Relaxed structures from a DFT study of interstitial O at the metastable form of the Σ5 (310)[001] symmetric tilt grain boundary in θ-CuAl2

They can include metastable forms and reference structures, such as a clean host or a free molecule. Learned potentials proposed many of the starting structures, and made any amorphous part.

A periodic cell (Al112Cu56O), relaxed in r2SCAN with the first 24 atoms held:
169
Lattice="9.5995 0 0 -2.3999 9.4891 0 0 0 26.8257" pbc="T T T"
Al 3.6 2.923 0.104
Al 8.4 2.923 0.104
Al -1.199 8.609 0.603
Al 3.6 8.609 0.603
Al 1.2 2.203 1.254
Al 6 2.203 1.254
Cu 0.021 4.552 1.333
Cu 2.38 4.552 1.333
Cu 4.82 4.552 1.333
Cu 7.179 4.552 1.333
Al 3.6 0.436 1.421
Al 8.4 0.436 1.421
Al 1.2 6.786 1.358
Al 6 6.786 1.358
Al 1.2 6.831 25.486
Al 6 6.831 25.486
Al 1.2 3.562 25.773
Al 6 3.562 25.773
Cu 0.025 1.041 26.032
Cu 2.376 1.041 26.032
Cu 4.824 1.041 26.032
Cu 7.175 1.041 26.032
Al -1.199 5.928 26.422
Al 3.6 5.928 26.422
Al 3.588 2.858 2.866
Al 8.386 2.857 2.867
Al -1.203 6.093 2.888
Al 3.597 6.093 2.886
Cu -0.006 8.311 2.964
Cu 2.394 8.306 2.973
Cu 4.793 8.312 2.967
Cu 7.194 8.306 2.973
Al 1.184 0.963 3.514
Al 5.986 0.964 3.517
Al 1.19 4.265 3.547
Al 5.991 4.263 3.548
Al 1.182 6.716 4.628
Al 5.983 6.71 4.628
Al 3.585 0.318 4.699
Al 8.387 0.317 4.708
Cu -0.024 2.588 5.041
Cu 2.381 2.583 5.042
Cu 4.777 2.589 5.044
Cu 7.181 2.583 5.045
Al -1.223 4.833 5.29
Al 3.579 4.833 5.289
Al -1.217 8.013 5.27
Al 3.584 8.014 5.27
Al 1.165 0.921 6.522
Al 5.97 0.921 6.528
Al 1.17 4.173 6.628
Al 5.976 4.162 6.651
Cu -0.027 6.394 6.891
Cu 2.373 6.397 6.888
Cu 4.771 6.392 6.894
Cu 7.172 6.393 6.892
Al 1.169 8.619 7.111
Al 5.965 8.62 7.122
Al 3.568 2.345 7.252
Al 8.368 2.348 7.258
Al 3.571 4.764 8.47
Al 8.367 4.757 8.484
Al -1.24 7.966 8.461
Al 3.566 7.965 8.479
Cu -0.045 0.688 8.745
Cu 2.368 0.676 8.725
Cu 4.764 0.681 8.739
Cu 7.169 0.688 8.747
Al 1.142 2.95 8.993
Al 5.999 2.955 9.027
Al 1.178 6.106 9.146
Al 5.978 6.111 9.147
Al 3.584 2.276 10.243
Al 1.179 8.534 10.338
Al 5.945 8.525 10.342
Al 8.357 2.208 10.388
Cu -0.029 4.444 10.743
Cu 2.371 4.449 10.725
Cu 4.772 4.474 10.728
Cu 7.188 4.458 10.784
Al -1.202 6.766 10.826
Al 1.157 0.25 10.871
Al 5.958 0.367 10.917
Al 3.544 6.787 10.861
Al 1.2 2.557 11.958
Al 5.953 2.683 12.084
Al 5.941 5.969 12.34
Al 1.202 5.831 12.428
Cu -0.021 8.413 12.619
Cu 7.139 8.438 12.635
Cu 2.324 8.502 12.629
Cu 4.788 8.492 12.62
Al 3.584 3.801 12.935
Al 8.416 3.515 13.005
O 2.429 2.333 13.402
Al -1.234 6.526 13.501
Al 3.568 6.652 13.575
Al 3.429 0.796 14.101
Al 8.389 0.869 14.059
Cu 0.01 4.898 14.731
Cu 7.154 4.919 14.745
Al 1.141 7.298 14.686
Al 5.984 7.282 14.681
Al 5.968 2.713 14.769
Cu 2.365 5.035 14.826
Cu 4.788 4.954 14.764
Al 3.559 9.111 14.83
Al 1.245 2.768 14.905
Al -1.263 8.979 14.917
Al 8.354 3.409 16.341
Al -1.215 6.586 16.301
Al 3.585 6.692 16.315
Cu -0.027 1.196 16.397
Cu 4.751 1.211 16.375
Cu 7.165 1.192 16.398
Al 3.586 3.444 16.387
Cu 2.365 1.173 16.453
Al 5.974 8.534 16.945
Al 1.173 5.236 17.003
Al 5.971 5.239 16.977
Al 1.169 8.524 16.953
Al 1.179 2.78 18.078
Al 5.974 2.78 18.065
Al 3.57 9.188 18.128
Al -1.23 9.163 18.154
Cu -0.025 6.902 18.488
Cu 2.382 6.918 18.49
Cu 4.78 6.919 18.489
Cu 7.18 6.905 18.479
Al 3.581 1.47 18.72
Al 8.372 1.476 18.705
Al 8.377 4.66 18.736
Al 3.583 4.679 18.759
Al 1.187 8.567 19.98
Al 5.991 8.572 19.972
Al 1.179 5.327 20.098
Al 5.987 5.326 20.087
Cu -0.011 3.088 20.326
Cu 2.388 3.098 20.337
Cu 4.791 3.093 20.326
Cu 7.189 3.097 20.335
Al 1.197 0.86 20.561
Al 5.995 0.861 20.551
Al -1.212 7.142 20.703
Al 3.587 7.148 20.706
Al 3.596 1.508 21.895
Al 8.393 1.509 21.896
Al 3.6 4.736 21.913
Al 8.4 4.732 21.915
Cu -0.01 8.789 22.196
Cu 2.403 8.799 22.192
Cu 4.791 8.793 22.188
Cu 7.202 8.794 22.191
Al 1.201 6.548 22.476
Al 5.998 6.545 22.469
Al 1.196 3.387 22.581
Al 5.997 3.388 22.58
Al 1.2 0.954 23.765
Al 6 0.955 23.764
Al -1.2 7.293 23.875
Al 3.601 7.299 23.873
Al 3.603 2.715 24.246
Al 8.403 2.714 24.247
Cu -0.004 5.03 24.177
Cu 2.41 5.032 24.176
Cu 4.795 5.034 24.174
Cu 7.21 5.03 24.177
Al 1.199 9.153 24.349
Al 5.997 9.153 24.347

A periodic cell (Al112Cu56O), relaxed in r2SCAN with the first 24 atoms held:
169
Lattice="9.5995 0 0 -2.3999 9.4891 0 0 0 26.8257" pbc="T T T"
Al 3.6 2.923 0.104
Al 8.4 2.923 0.104
Al -1.199 8.609 0.603
Al 3.6 8.609 0.603
Al 1.2 2.203 1.254
Al 6 2.203 1.254
Cu 0.021 4.552 1.333
Cu 2.38 4.552 1.333
Cu 4.82 4.552 1.333
Cu 7.179 4.552 1.333
Al 3.6 0.436 1.421
Al 8.4 0.436 1.421
Al 1.2 6.786 1.358
Al 6 6.786 1.358
Al 1.2 6.831 25.486
Al 6 6.831 25.486
Al 1.2 3.562 25.773
Al 6 3.562 25.773
Cu 0.025 1.041 26.032
Cu 2.376 1.041 26.032
Cu 4.824 1.041 26.032
Cu 7.175 1.041 26.032
Al -1.199 5.928 26.422
Al 3.6 5.928 26.422
Al 3.592 2.858 2.876
Al 8.395 2.86 2.874
Al -1.201 6.095 2.892
Al 3.6 6.095 2.889
Cu 0.003 8.314 2.98
Cu 2.401 8.312 2.979
Cu 4.801 8.313 2.974
Cu 7.202 8.313 2.973
Al 1.202 0.972 3.526
Al 5.995 0.97 3.526
Al 1.197 4.264 3.555
Al 5.999 4.263 3.553
Al 1.196 6.717 4.638
Al 6 6.718 4.634
Al 3.597 0.319 4.731
Al 8.399 0.322 4.713
Cu -0.007 2.59 5.06
Cu 2.395 2.59 5.064
Cu 4.79 2.589 5.055
Cu 7.196 2.587 5.057
Al -1.201 4.841 5.294
Al 3.591 4.837 5.298
Al -1.201 8.024 5.283
Al 3.6 8.025 5.28
Al 1.201 0.928 6.558
Al 5.984 0.929 6.554
Al 1.189 4.157 6.683
Al 5.995 4.168 6.654
Cu -0.003 6.396 6.912
Cu 2.391 6.407 6.892
Cu 4.794 6.402 6.892
Cu 7.195 6.396 6.901
Al 5.987 8.632 7.126
Al 1.191 8.639 7.159
Al 3.595 2.345 7.279
Al 8.389 2.346 7.273
Al -1.187 4.748 8.485
Al 3.611 4.769 8.462
Al -1.213 7.989 8.463
Al 3.588 7.976 8.485
Cu -0.021 0.693 8.748
Cu 2.408 0.711 8.82
Cu 4.783 0.715 8.806
Cu 7.192 0.694 8.767
Al 6.021 2.945 9.05
Al 1.245 2.909 9.109
Al 5.999 6.101 9.145
Al 1.221 6.085 9.153
Al 1.188 8.512 10.335
Al 5.959 8.512 10.331
Al 8.418 2.196 10.443
Al 3.669 2.105 10.658
Cu 0.028 4.425 10.749
Cu 2.435 4.445 10.713
Cu 4.827 4.422 10.712
Cu 7.248 4.506 10.742
Al -1.165 6.766 10.819
Al 1.115 0.294 10.906
Al 3.579 6.753 10.851
Al 6.014 0.364 10.957
Al 6.183 2.701 12.091
Al 1.286 2.595 12.159
Al 1.208 5.78 12.431
Al 5.958 5.912 12.364
O 3.206 2.065 12.616
Cu -0.017 8.357 12.573
Cu 2.341 8.416 12.587
Cu 4.796 8.432 12.609
Cu 7.135 8.454 12.622
Al 3.751 3.836 12.885
Al 8.502 3.63 13.008
Al -1.251 6.551 13.504
Al 3.565 6.617 13.584
Al 3.511 0.764 13.94
Al 8.341 0.902 14.016
Cu 2.326 4.889 14.693
Al 1.148 7.283 14.66
Al 5.968 7.303 14.673
Al 5.983 2.724 14.763
Cu 4.772 4.948 14.787
Cu -0.042 4.995 14.815
Cu 7.13 4.957 14.753
Al -1.27 9.066 14.807
Al 3.546 9.083 14.797
Al 0.997 2.747 14.867
Cu 2.325 1.18 16.313
Cu 4.711 1.184 16.309
Al 3.522 3.4 16.303
Al 8.302 3.398 16.322
Al 3.545 6.631 16.296
Al -1.245 6.676 16.292
Cu -0.086 1.165 16.425
Cu 7.115 1.171 16.389
Al 1.131 8.512 16.923
Al 5.93 8.519 16.945
Al 1.16 5.227 16.974
Al 5.95 5.228 16.981
Al 1.137 2.763 18.043
Al 5.928 2.759 18.041
Al -1.256 9.166 18.115
Al 3.518 9.177 18.115
Cu -0.052 6.903 18.479
Cu 2.352 6.899 18.464
Cu 4.748 6.906 18.477
Cu 7.152 6.897 18.472
Al 3.535 1.47 18.654
Al 8.332 1.468 18.701
Al 3.556 4.651 18.704
Al 8.358 4.652 18.713
Al 1.169 8.574 19.949
Al 5.969 8.563 19.964
Al 1.161 5.321 20.081
Al 5.951 5.318 20.078
Cu -0.037 3.087 20.315
Cu 2.361 3.088 20.3
Cu 4.76 3.081 20.301
Cu 7.161 3.096 20.315
Al 1.172 0.853 20.537
Al 5.974 0.855 20.535
Al -1.232 7.142 20.692
Al 3.563 7.139 20.69
Al 3.571 1.511 21.883
Al 8.368 1.509 21.886
Al 3.587 4.722 21.898
Al 8.386 4.729 21.905
Cu -0.023 8.79 22.177
Cu 2.388 8.797 22.175
Cu 4.775 8.787 22.179
Cu 7.188 8.794 22.183
Al 1.194 6.545 22.467
Al 5.988 6.543 22.465
Al 1.184 3.382 22.565
Al 5.984 3.385 22.566
Al 1.193 0.953 23.76
Al 5.994 0.952 23.758
Al -1.206 7.294 23.867
Al 3.594 7.301 23.872
Al 3.6 2.713 24.241
Al 8.401 2.711 24.243
Cu -0.008 5.031 24.169
Cu 2.405 5.029 24.164
Cu 4.79 5.031 24.171
Cu 7.205 5.026 24.168
Al 1.192 9.152 24.338
Al 5.989 9.152 24.341

A periodic cell (Al112Cu56O), relaxed in r2SCAN with the first 24 atoms held:
169
Lattice="9.5995 0 0 -2.3999 9.4891 0 0 0 26.8257" pbc="T T T"
Al 3.6 2.923 0.104
Al 8.4 2.923 0.104
Al -1.199 8.609 0.603
Al 3.6 8.609 0.603
Al 1.2 2.203 1.254
Al 6 2.203 1.254
Cu 0.021 4.552 1.333
Cu 2.38 4.552 1.333
Cu 4.82 4.552 1.333
Cu 7.179 4.552 1.333
Al 3.6 0.436 1.421
Al 8.4 0.436 1.421
Al 1.2 6.786 1.358
Al 6 6.786 1.358
Al 1.2 6.831 25.486
Al 6 6.831 25.486
Al 1.2 3.562 25.773
Al 6 3.562 25.773
Cu 0.025 1.041 26.032
Cu 2.376 1.041 26.032
Cu 4.824 1.041 26.032
Cu 7.175 1.041 26.032
Al -1.199 5.928 26.422
Al 3.6 5.928 26.422
Al 3.587 2.86 2.868
Al 8.387 2.863 2.868
Al -1.202 6.095 2.883
Al 3.597 6.095 2.884
Cu -0.006 8.315 2.968
Cu 2.393 8.309 2.972
Cu 4.793 8.316 2.966
Cu 7.193 8.309 2.972
Al 1.185 0.97 3.518
Al 5.983 0.969 3.519
Al 1.189 4.265 3.547
Al 5.987 4.267 3.547
Al 1.18 6.718 4.627
Al 5.98 6.72 4.626
Al 3.584 0.324 4.707
Al 8.384 0.326 4.704
Cu -0.024 2.595 5.046
Cu 2.381 2.589 5.048
Cu 4.775 2.596 5.046
Cu 7.179 2.591 5.045
Al -1.225 4.841 5.289
Al 3.574 4.84 5.289
Al -1.218 8.023 5.271
Al 3.582 8.024 5.27
Al 1.165 0.93 6.534
Al 5.964 0.931 6.53
Al 1.172 4.173 6.647
Al 5.97 4.175 6.647
Cu -0.034 6.401 6.891
Cu 2.365 6.406 6.886
Cu 4.766 6.402 6.886
Cu 7.166 6.407 6.887
Al 1.158 8.636 7.121
Al 5.962 8.637 7.117
Al 3.566 2.355 7.262
Al 8.368 2.357 7.261
Al 3.553 4.767 8.472
Al 8.351 4.767 8.473
Al -1.242 7.982 8.465
Al 3.561 7.99 8.452
Cu 4.751 0.705 8.745
Cu 7.164 0.71 8.743
Cu -0.051 0.701 8.754
Cu 2.361 0.705 8.753
Al 1.15 2.949 9.034
Al 5.955 2.953 9.033
Al 1.157 6.11 9.139
Al 5.955 6.113 9.138
Al 1.156 8.543 10.323
Al 5.957 8.537 10.322
Al 3.55 2.199 10.428
Al 8.344 2.187 10.455
Cu -0.063 4.464 10.724
Cu 2.35 4.454 10.737
Cu 4.736 4.473 10.728
Cu 7.153 4.468 10.735
Al -1.227 6.783 10.825
Al 3.542 6.785 10.802
Al 1.154 0.339 10.911
Al 5.955 0.345 10.895
Al 5.93 2.667 12.027
Al 1.113 2.655 12.052
Al 5.949 5.949 12.326
Al 1.145 5.862 12.382
Cu 7.139 8.445 12.601
Cu -0.015 8.453 12.598
Cu 2.332 8.465 12.583
Cu 4.789 8.477 12.583
Al 3.516 3.563 12.971
Al 8.326 3.598 12.986
Al -1.246 6.573 13.516
Al 3.544 6.597 13.477
Al 3.574 0.888 13.984
Al 8.398 0.912 13.985
Cu 4.81 4.963 14.612
Al 1.161 7.309 14.639
Al 5.954 7.321 14.631
Al 1.161 2.704 14.74
Al 6.008 2.669 14.674
Cu 0.001 4.949 14.726
Cu 7.153 4.935 14.786
Cu 2.376 4.958 14.776
Al -1.221 9.078 14.813
Al 3.591 9.093 14.763
Al 3.649 3.322 16.106
Al 3.546 6.766 16.235
Cu 4.78 1.111 16.345
Al 8.408 3.405 16.3
Al -1.202 6.663 16.274
Cu -0.017 1.182 16.382
Cu 2.391 1.199 16.405
Cu 7.171 1.217 16.39
Al 5.915 5.417 16.866
Al 1.167 8.491 16.939
Al 5.974 8.536 16.919
Al 1.168 5.231 16.952
O 4.788 4.011 17.482
Al 1.184 2.777 18.044
Al 5.917 2.612 18.127
Al -1.228 9.159 18.124
Al 3.567 9.171 18.131
Cu -0.026 6.886 18.471
Cu 2.393 6.862 18.462
Cu 7.172 6.879 18.465
Cu 4.777 6.97 18.482
Al 8.406 1.473 18.695
Al 8.392 4.65 18.7
Al 3.533 1.354 18.753
Al 3.652 4.725 18.859
Al 1.194 8.496 19.989
Al 6.003 8.58 19.972
Al 1.168 5.321 20.095
Al 6.019 5.374 20.172
Cu -0.009 3.093 20.308
Cu 2.402 3.093 20.285
Cu 7.176 3.114 20.287
Cu 4.791 3.072 20.384
Al 1.192 0.86 20.55
Al 5.989 0.853 20.559
Al -1.221 7.146 20.692
Al 3.598 7.143 20.706
Al 3.582 1.496 21.904
Al 8.39 1.522 21.876
Al 3.604 4.731 21.921
Al 8.4 4.724 21.909
Cu -0.015 8.787 22.19
Cu 2.401 8.784 22.193
Cu 4.789 8.803 22.186
Cu 7.203 8.802 22.192
Al 1.192 6.544 22.481
Al 5.997 6.573 22.515
Al 1.197 3.383 22.56
Al 6.007 3.383 22.592
Al 1.198 0.957 23.764
Al 5.999 0.953 23.769
Al -1.197 7.303 23.887
Al 3.596 7.314 23.9
Al 3.603 2.713 24.249
Al 8.406 2.709 24.242
Cu -0.004 5.028 24.177
Cu 2.407 5.024 24.166
Cu 4.793 5.034 24.18
Cu 7.213 5.029 24.174
Al 1.197 9.155 24.347
Al 5.997 9.152 24.348

A periodic cell (Al112Cu56O), relaxed in r2SCAN with the first 24 atoms held:
169
Lattice="9.5995 0 0 -2.3999 9.4891 0 0 0 26.8257" pbc="T T T"
Al 3.6 2.923 0.104
Al 8.4 2.923 0.104
Al -1.199 8.609 0.603
Al 3.6 8.609 0.603
Al 1.2 2.203 1.254
Al 6 2.203 1.254
Cu 0.021 4.552 1.333
Cu 2.38 4.552 1.333
Cu 4.82 4.552 1.333
Cu 7.179 4.552 1.333
Al 3.6 0.436 1.421
Al 8.4 0.436 1.421
Al 1.2 6.786 1.358
Al 6 6.786 1.358
Al 1.2 6.831 25.486
Al 6 6.831 25.486
Al 1.2 3.562 25.773
Al 6 3.562 25.773
Cu 0.025 1.041 26.032
Cu 2.376 1.041 26.032
Cu 4.824 1.041 26.032
Cu 7.175 1.041 26.032
Al -1.199 5.928 26.422
Al 3.6 5.928 26.422
Al 3.589 2.857 2.864
Al 8.385 2.852 2.869
Al -1.206 6.088 2.892
Al 3.597 6.093 2.882
Cu -0.011 8.308 2.963
Cu 2.396 8.306 2.963
Cu 4.795 8.307 2.974
Cu 7.19 8.301 2.975
Al 1.175 0.961 3.512
Al 5.992 0.968 3.508
Al 1.183 4.251 3.543
Al 5.992 4.261 3.548
Al 1.173 6.711 4.609
Al 5.975 6.707 4.647
Al 3.584 0.331 4.663
Al 8.386 0.316 4.707
Cu 2.373 2.577 5.041
Cu 4.778 2.585 5.039
Cu -0.027 2.587 5.055
Cu 7.181 2.578 5.051
Al 3.586 4.821 5.279
Al 8.375 4.835 5.304
Al -1.219 8.002 5.275
Al 3.578 8.016 5.264
Al 1.159 0.908 6.544
Al 5.97 0.926 6.533
Al 5.972 4.164 6.647
Al 1.175 4.144 6.654
Cu 2.364 6.371 6.83
Cu -0.023 6.392 6.924
Cu 4.753 6.391 6.928
Cu 7.165 6.393 6.911
Al 1.135 8.661 7.034
Al 5.973 8.624 7.119
Al 3.561 2.298 7.237
Al 8.359 2.311 7.269
Al 3.486 8.024 8.348
Al 3.607 4.65 8.435
Al 8.35 4.727 8.475
Al -1.238 7.945 8.499
Cu 2.381 0.645 8.77
Cu -0.045 0.671 8.774
Cu 4.77 0.739 8.758
Cu 7.162 0.656 8.779
Al 1.176 2.902 9.046
Al 5.99 2.952 9.053
Al 1.226 5.921 9.077
Al 5.97 6.098 9.159
O 2.345 7.311 9.783
Al 3.589 2.193 10.444
Al 5.955 8.518 10.36
Al 8.363 2.185 10.47
Al 1.237 8.699 10.459
Cu -0.017 4.473 10.734
Cu 4.769 4.466 10.741
Cu 7.191 4.47 10.748
Cu 2.389 4.368 10.766
Al 1.149 0.314 10.928
Al -1.222 6.761 10.877
Al 6.015 0.474 10.992
Al 3.67 6.703 10.956
Al 1.149 2.607 12.098
Al 5.976 2.74 12.142
Al 5.984 5.766 12.499
Al 1.178 5.641 12.551
Cu 0.012 8.425 12.607
Cu 4.79 8.448 12.609
Cu 7.143 8.432 12.623
Cu 2.364 8.591 12.713
Al 3.54 3.596 13.031
Al 8.387 3.632 13.011
Al -1.219 6.592 13.563
Al 3.54 6.631 13.582
Al 8.382 0.916 14.015
Al 3.568 0.938 14.072
Al 1.161 7.339 14.677
Al 5.971 7.324 14.678
Al 1.18 2.718 14.789
Al 5.975 2.732 14.824
Cu -0.01 4.951 14.802
Cu 2.354 4.962 14.803
Cu 4.787 4.969 14.771
Cu 7.151 4.961 14.784
Al -1.232 9.083 14.833
Al 3.581 9.086 14.88
Al 3.575 3.411 16.334
Al 8.371 3.408 16.34
Al -1.215 6.664 16.315
Al 3.58 6.655 16.323
Cu -0.019 1.196 16.408
Cu 2.378 1.187 16.414
Cu 4.78 1.202 16.434
Cu 7.183 1.191 16.408
Al 1.18 5.244 17.007
Al 5.977 5.246 16.991
Al 1.184 8.531 16.966
Al 5.986 8.532 16.958
Al 1.187 2.782 18.073
Al 5.99 2.791 18.076
Al -1.217 9.181 18.15
Al 3.587 9.179 18.15
Cu -0.015 6.914 18.497
Cu 2.392 6.911 18.498
Cu 4.789 6.915 18.495
Cu 7.191 6.911 18.492
Al 3.586 1.482 18.718
Al 8.386 1.481 18.712
Al 3.593 4.663 18.733
Al 8.393 4.662 18.733
Al 1.199 8.574 19.979
Al 6 8.577 19.977
Al 1.193 5.325 20.092
Al 5.993 5.327 20.091
Cu -0.001 3.095 20.333
Cu 2.398 3.101 20.336
Cu 4.798 3.097 20.332
Cu 7.198 3.102 20.334
Al 1.205 0.866 20.563
Al 6.007 0.868 20.562
Al -1.205 7.146 20.709
Al 3.598 7.146 20.709
Al 3.603 1.512 21.9
Al 8.402 1.512 21.899
Al -1.196 4.734 21.917
Al 3.605 4.733 21.917
Cu -0.002 8.794 22.193
Cu 2.41 8.797 22.195
Cu 4.797 8.794 22.191
Cu 7.211 8.798 22.194
Al 1.203 6.548 22.476
Al 6.006 6.549 22.475
Al 1.201 3.385 22.584
Al 6.002 3.387 22.582
Al 1.202 0.956 23.767
Al 6.003 0.956 23.765
Al -1.194 7.298 23.877
Al 3.607 7.301 23.88
Al 3.603 2.716 24.25
Al 8.404 2.715 24.25
Cu -0.003 5.032 24.177
Cu 2.412 5.032 24.175
Cu 4.797 5.032 24.175
Cu 7.211 5.032 24.177
Al 1.202 9.153 24.35
Al 6.001 9.153 24.349

A periodic cell (Al112Cu56O), relaxed in r2SCAN with the first 24 atoms held:
169
Lattice="9.5995 0 0 -2.3999 9.4891 0 0 0 26.8257" pbc="T T T"
Al 3.6 2.923 0.104
Al 8.4 2.923 0.104
Al -1.199 8.609 0.603
Al 3.6 8.609 0.603
Al 1.2 2.203 1.254
Al 6 2.203 1.254
Cu 0.021 4.552 1.333
Cu 2.38 4.552 1.333
Cu 4.82 4.552 1.333
Cu 7.179 4.552 1.333
Al 3.6 0.436 1.421
Al 8.4 0.436 1.421
Al 1.2 6.786 1.358
Al 6 6.786 1.358
Al 1.2 6.831 25.486
Al 6 6.831 25.486
Al 1.2 3.562 25.773
Al 6 3.562 25.773
Cu 0.025 1.041 26.032
Cu 2.376 1.041 26.032
Cu 4.824 1.041 26.032
Cu 7.175 1.041 26.032
Al -1.199 5.928 26.422
Al 3.6 5.928 26.422
Al 3.596 2.861 2.87
Al 8.394 2.864 2.867
Al -1.201 6.098 2.883
Al 3.6 6.096 2.887
Cu 0.002 8.317 2.971
Cu 2.4 8.311 2.969
Cu 4.8 8.314 2.968
Cu 7.202 8.311 2.963
Al 1.202 0.97 3.519
Al 5.996 0.97 3.519
Al 1.198 4.27 3.546
Al 5.999 4.269 3.549
Al 1.196 6.72 4.626
Al 5.997 6.722 4.626
Al 3.601 0.324 4.712
Al 8.398 0.327 4.693
Cu -0.004 2.595 5.038
Cu 2.402 2.594 5.049
Cu 4.795 2.593 5.049
Cu 7.2 2.589 5.048
Al -1.205 4.845 5.284
Al 3.602 4.844 5.285
Al -1.201 8.022 5.265
Al 3.6 8.024 5.268
Al 1.204 0.932 6.525
Al 6 0.932 6.541
Al 1.192 4.203 6.608
Al 5.993 4.17 6.646
Cu -0.008 6.422 6.887
Cu 2.393 6.418 6.886
Cu 4.789 6.395 6.889
Cu 7.19 6.401 6.889
Al 5.981 8.626 7.1
Al 1.184 8.653 7.138
Al 3.599 2.356 7.265
Al 8.398 2.357 7.257
Al 3.571 4.77 8.485
Al 8.389 4.769 8.458
Al -1.213 7.982 8.462
Al 3.589 7.99 8.456
Cu -0.021 0.675 8.683
Cu 4.785 0.695 8.746
Cu 2.373 0.747 8.814
Cu 7.209 0.711 8.781
Al 5.994 2.948 9.028
Al 1.201 3.014 8.967
Al 5.981 6.06 9.132
Al 1.189 6.157 9.135
Al 5.921 8.462 10.303
Al 8.463 2.222 10.398
Al 3.62 2.26 10.358
Al 1.154 8.583 10.364
Cu 4.761 4.473 10.747
Cu -0.047 4.574 10.686
Cu 2.359 4.441 10.772
Cu 7.183 4.397 10.761
Al -1.305 6.784 10.827
Al 3.59 6.776 10.822
Al 1.09 0.228 10.893
Al 5.96 0.315 10.909
O 0.181 1.628 11.552
Al 5.918 2.615 12.048
Al 1.141 6.087 12.24
Al 1.021 3.015 12.315
Al 5.967 5.836 12.421
Cu 7.089 8.338 12.616
Cu -0.052 8.483 12.63
Cu 2.316 8.452 12.629
Cu 4.756 8.476 12.634
Al 3.556 3.511 12.998
Al 8.14 3.681 13.084
Al 3.539 6.554 13.506
Al -1.243 6.562 13.55
Al 8.311 0.849 14.111
Al 3.523 0.855 14.054
Cu 2.314 4.921 14.736
Al 1.141 7.262 14.667
Al 5.923 7.29 14.684
Al 5.94 2.705 14.791
Cu -0.049 4.918 14.769
Cu 4.744 4.923 14.752
Cu 7.1 4.982 14.841
Al -1.275 9.059 14.837
Al 1.133 2.715 14.938
Al 3.517 9.028 14.864
Al 3.547 3.39 16.33
Al 3.539 6.613 16.295
Al -1.253 6.656 16.312
Cu -0.066 1.165 16.444
Cu 2.346 1.15 16.426
Cu 4.74 1.173 16.404
Cu 7.131 1.164 16.421
Al 8.322 3.396 16.363
Al 1.149 8.497 16.939
Al 1.144 5.211 16.976
Al 5.93 5.223 17.008
Al 5.948 8.508 16.957
Al 1.153 2.764 18.08
Al 5.952 2.763 18.076
Al 3.541 9.154 18.146
Al -1.246 9.152 18.16
Cu -0.043 6.89 18.487
Cu 2.359 6.883 18.479
Cu 4.751 6.899 18.488
Cu 7.157 6.895 18.496
Al 3.555 1.46 18.714
Al 8.349 1.462 18.728
Al 3.564 4.643 18.725
Al 8.366 4.651 18.744
Al 1.175 8.551 19.971
Al 5.974 8.554 19.98
Al 1.167 5.312 20.09
Al 5.961 5.311 20.09
Cu -0.026 3.081 20.337
Cu 2.374 3.088 20.332
Cu 4.772 3.08 20.331
Cu 7.171 3.089 20.337
Al 1.183 0.853 20.564
Al 5.983 0.851 20.558
Al -1.225 7.136 20.705
Al 3.57 7.134 20.702
Al 3.581 1.501 21.899
Al 8.379 1.499 21.901
Al 3.587 4.723 21.915
Al 8.391 4.725 21.916
Cu -0.019 8.782 22.191
Cu 2.394 8.788 22.191
Cu 4.78 8.78 22.193
Cu 7.194 8.788 22.199
Al 1.192 6.538 22.472
Al 5.991 6.538 22.473
Al 1.186 3.381 22.584
Al 5.984 3.379 22.584
Al 1.196 0.949 23.766
Al 5.995 0.948 23.766
Al -1.203 7.296 23.884
Al 3.593 7.299 23.887
Al 3.599 2.711 24.247
Al 8.399 2.711 24.246
Cu -0.011 5.03 24.18
Cu 2.405 5.027 24.172
Cu 4.789 5.031 24.179
Cu 7.204 5.027 24.171
Al 1.193 9.152 24.347
Al 5.992 9.152 24.351
